Relaxed structures: Y2TaCo2

In Y2TaCo2, every Ta atom was replaced by V, Mo or W. Each began in the structure of Y2TaCo2, and the atoms and the lattice relaxed within its symmetry.

Y2TaCo2 (Immm), relaxed in PBEsol (VASP):
{"group": "Immm", "cell": {"a": 3.785, "b": 5.454, "c": 9.003}, "sites": [["Co", "4g", 0, 0.2819, 0], ["Ta", "2b", 0, 0.5, 0.5], ["Y", "4i", 0, 0, 0.2962]]}

Y2TaCo2 (Immm), relaxed in BEEF-vdW (VASP):
{"group": "Immm", "cell": {"a": 3.834, "b": 5.589, "c": 9.104}, "sites": [["Co", "4g", 0, 0.2813, 0], ["Ta", "2b", 0, 0.5, 0.5], ["Y", "4i", 0, 0, 0.2952]]}

Y2VCo2 (Immm), relaxed in PBEsol (VASP):
{"group": "Immm", "cell": {"a": 3.677, "b": 5.384, "c": 8.84}, "sites": [["Co", "4g", 0, 0.2555, 0], ["V", "2b", 0, 0.5, 0.5], ["Y", "4i", 0, 0, 0.3002]]}

Y2VCo2 (Immm), relaxed in BEEF-vdW (VASP):
{"group": "Immm", "cell": {"a": 3.738, "b": 5.525, "c": 8.923}, "sites": [["Co", "4g", 0, 0.2548, 0], ["V", "2b", 0, 0.5, 0.5], ["Y", "4i", 0, 0, 0.2988]]}

Y2MoCo2 (Immm), relaxed in PBEsol (VASP):
{"group": "Immm", "cell": {"a": 3.861, "b": 5.292, "c": 8.801}, "sites": [["Co", "4g", 0, 0.2614, 0], ["Mo", "2b", 0, 0.5, 0.5], ["Y", "4i", 0, 0, 0.2991]]}

Y2MoCo2 (Immm), relaxed in BEEF-vdW (VASP):
{"group": "Immm", "cell": {"a": 3.928, "b": 5.409, "c": 8.883}, "sites": [["Co", "4g", 0, 0.2611, 0], ["Mo", "2b", 0, 0.5, 0.5], ["Y", "4i", 0, 0, 0.2983]]}

Y2WCo2 (Immm), relaxed in PBEsol (VASP):
{"group": "Immm", "cell": {"a": 3.872, "b": 5.295, "c": 8.803}, "sites": [["Co", "4g", 0, 0.2634, 0], ["W", "2b", 0, 0.5, 0.5], ["Y", "4i", 0, 0, 0.298]]}

Y2WCo2 (Immm), relaxed in BEEF-vdW (VASP):
{"group": "Immm", "cell": {"a": 3.937, "b": 5.409, "c": 8.883}, "sites": [["Co", "4g", 0, 0.2625, 0], ["W", "2b", 0, 0.5, 0.5], ["Y", "4i", 0, 0, 0.2972]]}

Y2VCo2 (Immm), held on the lattice of Y2TaCo2, relaxed in r2SCAN (VASP):
{"group": "Immm", "cell": {"a": 3.811, "b": 5.487, "c": 9.185}, "sites": [["Co", "4g", 0, 0.2463, 0], ["V", "2b", 0, 0.5, 0.5], ["Y", "4i", 0, 0, 0.3023]]}

Y2VCo2 (Immm), held on the lattice of Y2TaCo2, relaxed in PBEsol (VASP):
{"group": "Immm", "cell": {"a": 3.786, "b": 5.454, "c": 9.002}, "sites": [["Co", "4g", 0, 0.249, 0], ["V", "2b", 0, 0.5, 0.5], ["Y", "4i", 0, 0, 0.302]]}

Y2VCo2 (Immm), held on the lattice of Y2TaCo2, relaxed in BEEF-vdW (VASP):
{"group": "Immm", "cell": {"a": 3.834, "b": 5.59, "c": 9.105}, "sites": [["Co", "4g", 0, 0.2495, 0], ["V", "2b", 0, 0.5, 0.5], ["Y", "4i", 0, 0, 0.3002]]}
